Relaxed surfaces of BiAl7AgCu15Ga8Te32 (P-4)

Miller indices refer to the conventional cell with roughly a = 12.1 Å, c = 12.0 Å. A slab's termination, or an adsorbate's site, needn't be the most stable one. Unless it was free, the lattice is the bulk crystal's, which may come from another functional.

A (110) slab (2 Ag, 14 Al, 2 Bi, 30 Cu, 16 Ga and 64 Te atoms), relaxed in r2SCAN with the first 63 atoms held:
128
Lattice="12.1011 0 0 0 17.2005 0 0 0 29.6268" pbc="T T F"
Al 6.065 0 11.535
Te 10.602 2.123 11.533
Te 4.585 14.994 11.498
Cu 12.08 17.191 11.505
Te 4.572 2.193 11.587
Al 0.003 4.3 11.579
Cu 6.038 4.3 11.579
Te 4.572 6.407 11.571
Te 10.602 6.477 11.625
Al 6.065 8.6 11.623
Te 10.595 10.72 11.55
Cu 6.063 12.9 11.579
Al 12.098 12.9 11.579
Te 10.595 15.081 11.608
Cu 12.08 8.61 11.653
Te 4.585 10.807 11.66
Te 1.697 0.046 13.414
Te 7.649 17.167 13.637
Cu 3.056 2.209 13.67
Ga 9.046 2.221 13.688
Te 7.516 4.381 13.672
Ga 3.026 6.459 13.735
Cu 9.076 6.451 13.724
Te 1.513 8.649 13.722
Ga 9.075 10.745 13.738
Cu 3.025 10.756 13.73
Te 7.529 12.908 13.686
Ga 3.055 15.01 13.658
Cu 9.045 14.991 13.67
Te 1.506 4.271 13.759
Te 7.569 8.555 13.797
Te 1.499 12.854 13.756
Te 4.452 2.242 15.845
Te 10.588 6.443 15.83
Te 4.532 10.683 15.833
Te 10.404 14.736 15.833
Bi 0 0 15.879
Ag 6.051 0 15.879
Te 10.404 2.465 15.925
Al 6.036 4.344 15.879
Cu 0.021 4.374 15.869
Te 4.532 6.518 15.925
Al 0 8.6 15.879
Cu 6.051 8.6 15.879
Te 10.588 10.758 15.928
Cu 0.021 12.827 15.889
Al 6.036 12.857 15.879
Te 4.452 14.959 15.913
Te 1.499 4.347 18.002
Cu 3.025 6.445 18.028
Ga 9.075 6.456 18.02
Te 1.513 8.551 18.037
Te 7.569 8.646 17.962
Ga 3.026 10.741 18.023
Cu 9.076 10.749 18.035
Te 1.506 12.929 17.999
Te 7.649 0.034 18.121
Ga 3.055 2.191 18.1
Cu 9.045 2.209 18.089
Te 7.529 4.292 18.072
Te 7.516 12.82 18.086
Cu 3.056 14.991 18.089
Ga 9.046 14.98 18.07
Te 4.424 15.187 6.942
Te 10.491 2.159 7.031
Te 4.264 6.346 6.953
Bi 0.218 8.637 7.02
Te 10.428 10.788 7.126
Te 10.482 6.332 7.216
Te 4.455 2.155 7.279
Te 4.306 10.93 7.252
Te 10.512 15.013 7.285
Cu 11.654 4.193 7.917
Ag 5.533 8.529 7.865
Cu 11.652 12.804 7.927
Cu 5.604 17.169 7.897
Al 11.587 0.093 7.965
Al 5.498 4.431 8.003
Al 5.401 13.156 8.048
Cu 3.278 14.906 9.228
Cu 9.254 2.11 9.294
Cu 3.218 6.424 9.327
Te 7.602 0.078 9.396
Ga 2.974 2.109 9.45
Ga 9.095 6.468 9.445
Cu 9.225 10.766 9.364
Te 1.59 17.043 9.446
Te 7.625 4.238 9.495
Te 1.546 4.346 9.45
Te 7.662 8.685 9.521
Ga 3 10.689 9.516
Te 7.567 12.822 9.474
Te 1.551 12.926 9.458
Ga 9.018 15.036 9.453
Te 1.567 8.462 9.628
Te 1.702 17.159 18.371
Te 10.671 2.05 20.116
Te 4.595 6.349 20.09
Al 6.036 8.572 20.135
Te 10.651 10.643 20.085
Te 4.634 2.217 20.231
Al 12.082 4.289 20.175
Te 10.627 6.502 20.165
Te 4.563 10.773 20.18
Al 12.088 12.865 20.177
Te 4.641 14.924 20.151
Te 10.658 15.091 20.185
Al 6.058 17.171 20.233
Cu 6.226 4.28 20.334
Cu 0.161 8.544 20.267
Cu 6.204 12.801 20.339
Cu 0.174 17.164 20.463
Cu 2.593 2.072 21.728
Ga 8.617 2.288 21.709
Cu 8.618 6.403 21.681
Ga 2.542 6.589 21.673
Cu 2.546 10.675 21.69
Ga 8.601 10.881 21.671
Cu 8.647 15 21.715
Ga 2.568 15.183 21.722
Te 1.452 4.291 22.343
Te 7.478 8.598 22.325
Te 1.445 12.886 22.354
Te 7.524 17.198 22.411
Te 1.371 8.647 22.541
Te 7.485 4.372 22.577
Te 7.484 12.955 22.565
Te 1.467 0.049 22.686

A (110) slab (2 Ag, 14 Al, 2 Bi, 30 Cu, 16 Ga and 64 Te atoms), relaxed in r2SCAN with the first 64 atoms held:
128
Lattice="12.1011 0 0 0 17.2005 0 0 0 29.9059" pbc="T T F"
Bi 0 0 11.611
Ag 6.051 0 11.611
Te 4.452 2.242 11.577
Al 6.036 4.344 11.611
Cu 0.021 4.374 11.601
Te 10.588 6.443 11.562
Al 0 8.6 11.611
Cu 6.051 8.6 11.611
Te 4.532 10.683 11.565
Cu 0.021 12.827 11.621
Al 6.036 12.857 11.611
Te 10.404 14.736 11.565
Te 4.452 14.959 11.645
Te 10.404 2.465 11.657
Te 4.532 6.518 11.657
Te 10.588 10.758 11.66
Te 1.499 4.347 13.734
Te 7.569 8.646 13.694
Te 1.506 12.929 13.731
Ga 3.055 2.191 13.832
Cu 9.045 2.209 13.82
Te 7.529 4.292 13.804
Cu 3.025 6.445 13.76
Ga 9.075 6.456 13.752
Te 1.513 8.551 13.768
Ga 3.026 10.741 13.755
Cu 9.076 10.749 13.766
Te 7.516 12.82 13.818
Cu 3.056 14.991 13.82
Ga 9.046 14.98 13.802
Te 7.649 0.034 13.853
Te 1.697 17.154 14.076
Te 4.585 6.393 15.83
Cu 12.08 8.59 15.837
Te 10.595 2.12 15.882
Cu 6.063 4.3 15.911
Al 12.098 4.3 15.911
Te 10.595 6.48 15.94
Al 6.065 8.6 15.867
Te 10.602 10.723 15.865
Te 4.572 10.793 15.919
Al 0.003 12.9 15.911
Cu 6.038 12.9 15.911
Te 4.572 15.008 15.903
Al 6.065 0 15.955
Cu 12.08 0.01 15.985
Te 4.585 2.207 15.992
Te 10.602 15.078 15.957
Te 1.697 8.646 17.746
Te 7.529 4.308 18.018
Ga 3.055 6.409 17.99
Cu 9.045 6.391 18.002
Te 7.649 8.567 17.969
Cu 3.056 10.81 18.002
Ga 9.046 10.821 18.02
Te 7.516 12.981 18.004
Te 1.513 0.049 18.054
Ga 9.075 2.144 18.07
Cu 3.025 2.155 18.062
Te 1.499 4.254 18.088
Te 1.506 12.871 18.091
Ga 3.026 15.06 18.067
Cu 9.076 15.052 18.056
Te 7.569 17.155 18.128
Te 4.555 2.238 6.93
Te 10.481 6.545 7.046
Te 4.398 10.795 7.009
Te 10.544 15.14 7.03
Te 4.548 15.036 7.243
Te 10.534 2.214 7.325
Te 4.4 6.497 7.294
Te 10.478 10.786 7.317
Cu 5.553 4.305 7.911
Cu 5.591 12.798 7.896
Cu 11.696 17.199 7.91
Al 5.562 0.154 7.956
Al 11.562 4.504 8.049
Cu 11.625 8.583 7.951
Al 5.477 8.762 8.032
Al 11.526 13.065 8.062
Te 1.766 0.084 9.149
Cu 3.346 2.147 9.194
Cu 9.276 14.851 9.231
Cu 9.263 6.37 9.307
Cu 3.229 10.656 9.3
Ga 8.983 2.192 9.449
Te 7.532 4.404 9.44
Ga 3.025 14.986 9.388
Te 7.715 17.071 9.371
Te 1.577 4.191 9.526
Ga 2.97 6.441 9.499
Te 7.594 8.471 9.525
Te 1.527 8.665 9.465
Ga 9.021 10.698 9.5
Te 1.559 12.778 9.521
Te 7.545 12.898 9.45
Te 4.574 2.031 20.135
Te 10.491 6.179 20.108
Te 4.545 10.72 20.126
Te 10.629 14.971 20.125
Te 10.601 2.17 20.233
Al 5.995 4.255 20.192
Te 4.544 6.454 20.175
Te 10.543 10.923 20.205
Al 5.995 12.908 20.188
Te 4.554 15.124 20.226
Al 12.082 17.178 20.223
Cu 0.127 4.193 20.324
Cu 0.143 12.906 20.311
Cu 6.201 17.15 20.347
Bi 0.239 8.515 20.407
Ag 6.43 8.591 20.521
Cu 8.569 2.094 21.741
Ga 2.509 2.328 21.703
Cu 2.523 15.017 21.732
Ga 8.577 15.18 21.718
Ga 8.56 6.555 21.807
Cu 8.597 10.659 21.772
Cu 2.682 6.513 21.905
Ga 2.731 10.894 22.011
Te 1.421 0.033 22.41
Te 7.397 4.272 22.408
Te 7.451 12.891 22.368
Te 1.4 4.437 22.546
Te 7.432 0.044 22.608
Te 1.372 12.964 22.572
Te 7.713 8.638 22.958
Te 2.003 8.665 23.066

A (101) slab (2 Ag, 14 Al, 2 Bi, 30 Cu, 16 Ga and 64 Te atoms), relaxed in r2SCAN with the first 63 atoms held:
128
Lattice="12.1626 0 0 0 17.1571 0 0 0 29.6117" pbc="T T F"
Cu 3.1 2.115 11.592
Cu 9.077 2.096 11.553
Te 1.572 4.213 11.59
Te 7.641 4.234 11.589
Cu 3.038 6.355 11.612
Cu 9.125 6.361 11.606
Al 3.072 10.635 11.641
Al 9.091 10.615 11.621
Te 7.504 12.747 11.588
Ga 3.12 14.93 11.573
Ga 9.043 14.9 11.603
Te 7.588 17.128 11.582
Te 7.586 8.442 11.662
Te 1.537 8.466 11.711
Te 1.561 12.789 11.733
Te 4.519 2.053 13.749
Ga 6.084 4.21 13.747
Ga 12.141 4.279 13.719
Te 4.576 6.399 13.693
Te 10.625 6.449 13.718
Te 10.678 10.595 13.747
Te 10.387 2.322 13.75
Cu 0 8.501 13.763
Cu 6.081 8.491 13.754
Te 4.641 10.629 13.769
Cu 0 12.7 13.791
Cu 6.077 12.783 13.752
Te 10.452 14.615 13.803
Te 4.575 14.898 13.8
Bi 0 17.07 13.754
Al 6.081 17.072 13.756
Te 1.609 4.16 15.808
Cu 3.125 2.068 15.92
Cu 9.038 2.068 15.92
Te 7.577 4.19 15.948
Al 3.072 6.348 15.866
Al 9.091 6.368 15.887
Te 1.484 8.474 15.857
Te 7.522 8.496 15.892
Ga 3.051 10.623 15.9
Ga 9.111 10.627 15.897
Te 1.521 12.804 15.874
Te 7.572 12.798 15.87
Cu 3.086 14.858 15.925
Cu 9.063 14.897 15.945
Te 7.643 17.054 15.894
Te 1.775 17.054 16.163
Te 10.553 1.946 18.011
Te 4.586 2.085 18.042
Ag 0 4.18 18.043
Cu 6.081 4.171 18.034
Te 4.658 6.304 17.998
Te 10.601 6.449 18.041
Cu 0 8.508 17.962
Cu 6.086 8.468 18.045
Al 0 12.757 18.041
Al 6.081 12.759 18.043
Te 10.59 14.884 18.043
Te 4.59 10.586 18.071
Te 10.642 10.589 18.077
Te 4.521 14.883 18.064
Ga 0.021 17.013 18.12
Ga 6.079 17.041 18.051
Te 1.669 12.761 6.707
Te 7.493 12.726 7.049
Te 1.499 17.034 7.071
Te 1.368 8.531 7.221
Te 7.455 8.507 7.194
Te 7.496 17.067 7.188
Te 1.431 4.214 7.27
Te 7.553 4.244 7.278
Cu 2.523 6.413 7.926
Cu 8.649 6.432 7.95
Cu 8.619 10.626 7.944
Cu 2.556 10.678 7.881
Al 2.605 14.776 7.861
Ga 2.634 2.03 7.998
Ga 8.7 2.049 8.041
Al 8.574 14.801 7.953
Ag 0.47 12.734 9.172
Cu 6.259 12.725 9.316
Cu 0.06 17.031 9.255
Ga 0.085 8.543 9.439
Ga 6.138 8.551 9.391
Te 4.687 14.854 9.437
Cu 6.127 17.028 9.415
Al 6.067 4.346 9.457
Al 12.146 4.301 9.474
Te 4.496 6.419 9.498
Te 10.616 6.403 9.525
Te 4.564 10.718 9.46
Te 10.638 10.674 9.482
Te 10.662 14.949 9.475
Te 4.692 2.044 9.556
Te 10.756 1.999 9.587
Te 1.709 17.113 11.254
Te 1.566 8.469 19.962
Te 7.574 4.129 20.135
Ga 3.049 6.231 20.119
Te 7.691 8.559 20.08
Ga 9.087 6.266 20.19
Cu 3.081 10.538 20.204
Cu 9.199 10.683 20.226
Te 1.608 12.737 20.153
Te 7.685 12.792 20.153
Te 7.598 16.97 20.22
Al 3.179 1.955 20.336
Al 9.176 1.967 20.285
Te 1.568 4.087 20.303
Cu 3.167 14.905 20.297
Cu 9.244 14.951 20.267
Te 1.556 16.969 20.297
Al 5.595 8.518 21.54
Cu 5.618 4.117 21.719
Ga 5.594 12.902 21.711
Ga 11.7 12.884 21.741
Cu 11.677 4.086 21.765
Cu 5.575 17.014 21.755
Cu 11.642 17.017 21.757
Te 4.491 6.344 22.346
Te 10.502 6.215 22.421
Te 4.444 10.64 22.438
Te 10.532 10.647 22.427
Te 4.498 2.012 22.526
Te 10.489 1.988 22.479
Te 10.478 14.928 22.531
Bi 0.266 8.407 22.564
Te 4.409 14.936 22.564

A (111) slab (2 Ag, 14 Al, 2 Bi, 30 Cu, 16 Ga and 64 Te atoms), relaxed in r2SCAN with the first 64 atoms held:
128
Lattice="17.1571 0 0 8.535 14.8835 0 0 0 25.973" pbc="T T F"
Te 6.213 3.546 10.663
Te 11.077 3.569 10.743
Te 8.56 7.807 10.668
Te 12.894 0.024 10.772
Te 8.638 0.068 10.833
Te 15.098 3.786 10.828
Te 19.243 3.759 10.774
Te 4.322 7.527 10.826
Te 19.344 11.15 10.807
Te 14.985 11.215 10.826
Te 10.766 11.3 10.832
Te 8.574 14.854 10.761
Te 12.88 14.866 10.839
Te 12.903 7.436 10.937
Te 17.226 7.428 10.905
Te 6.484 11.202 10.852
Ga 4.256 4.997 11.648
Cu 6.467 1.193 11.658
Cu 10.795 1.199 11.693
Al 2.167 1.255 11.661
Ga 15.065 1.266 11.681
Bi 8.622 4.995 11.689
Cu 12.992 4.973 11.719
Cu 17.192 4.99 11.696
Al 15.057 8.723 11.733
Cu 19.337 8.711 11.69
Cu 6.42 8.774 11.709
Ga 10.762 8.801 11.705
Cu 8.602 12.439 11.693
Cu 12.899 12.442 11.681
Ga 17.186 12.43 11.694
Al 21.468 12.437 11.689
Te 6.589 1.226 14.24
Te 12.945 12.376 14.244
Te 2.086 1.248 14.292
Te 10.808 1.238 14.287
Te 15.103 1.26 14.345
Te 12.888 5.016 14.298
Te 17.218 4.996 14.263
Te 4.375 5.126 14.295
Te 6.482 8.691 14.289
Te 19.293 8.769 14.277
Te 8.564 12.447 14.288
Te 21.458 12.487 14.324
Te 10.794 8.706 14.363
Te 15.063 8.779 14.376
Te 17.25 12.4 14.351
Te 8.638 5.057 14.681
Cu 17.184 2.569 15.128
Ga 10.792 13.624 15.143
Cu 23.596 13.681 15.122
Ag 4.355 2.523 15.194
Al 12.935 2.524 15.192
Cu 10.834 6.265 15.242
Ga 15.069 6.251 15.201
Al 19.344 6.287 15.185
Al 8.62 9.963 15.195
Cu 12.909 9.962 15.189
Cu 17.201 9.964 15.194
Ga 21.482 9.97 15.189
Al 15.077 13.653 15.186
Cu 19.331 13.689 15.193
Ga 8.679 2.496 15.269
Cu 6.467 6.3 15.26
Te 10.652 6.205 7.12
Te 12.985 2.446 7.21
Te 15.182 6.168 7.176
Te 8.634 9.968 7.243
Te 12.929 10.112 7.182
Te 10.704 13.727 7.239
Te 8.607 2.486 7.278
Te 17.295 2.456 7.337
Te 6.556 6.204 7.321
Te 19.401 6.195 7.283
Te 21.462 9.968 7.271
Te 15.051 13.624 7.265
Te 19.388 13.624 7.342
Te 23.619 13.72 7.31
Te 4.347 2.56 7.351
Te 17.2 10.004 7.423
Cu 12.96 0.001 8.149
Ga 4.361 0.052 8.147
Al 15.139 3.71 8.147
Cu 6.474 3.769 8.104
Ga 10.819 3.772 8.051
Cu 8.667 7.485 8.094
Ag 12.897 7.5 8.099
Cu 0.033 0.029 8.155
Cu 2.212 3.723 8.157
Al 4.409 7.464 8.162
Ga 17.249 7.484 8.203
Ga 6.47 11.24 8.155
Al 10.796 11.23 8.153
Cu 15.041 11.164 8.19
Cu 19.333 11.195 8.192
Al 17.234 14.866 8.167
Te 17.299 2.711 17.703
Te 23.414 13.853 17.691
Te 12.863 2.529 17.817
Te 19.265 6.254 17.8
Te 8.536 9.997 17.824
Te 12.987 10.13 17.813
Te 17.008 10.126 17.815
Al 19.23 11.331 17.844
Te 10.885 13.692 17.813
Te 14.996 13.693 17.794
Te 19.419 13.864 17.818
Cu 4.424 0.233 17.933
Cu 15.044 3.732 17.944
Te 15.089 6.284 17.878
Te 6.526 6.435 17.902
Te 10.61 6.402 17.885
Al 12.827 7.599 17.884
Cu 17.221 7.664 17.9
Te 21.5 10.024 17.866
Cu 23.637 11.411 17.945
Cu 8.62 0.025 17.974
Te 8.655 2.562 17.959
Al 6.383 3.893 17.965
Cu 10.805 3.928 17.95
Cu 21.419 7.485 17.971
Cu 10.725 11.184 17.96
Te 4.172 2.69 18.066
Bi 17.148 0.136 19.014
Ga 12.974 0.158 19.536
Ga 19.156 3.968 19.592
Ga 8.613 7.689 19.598
Ga 15.026 11.374 19.564
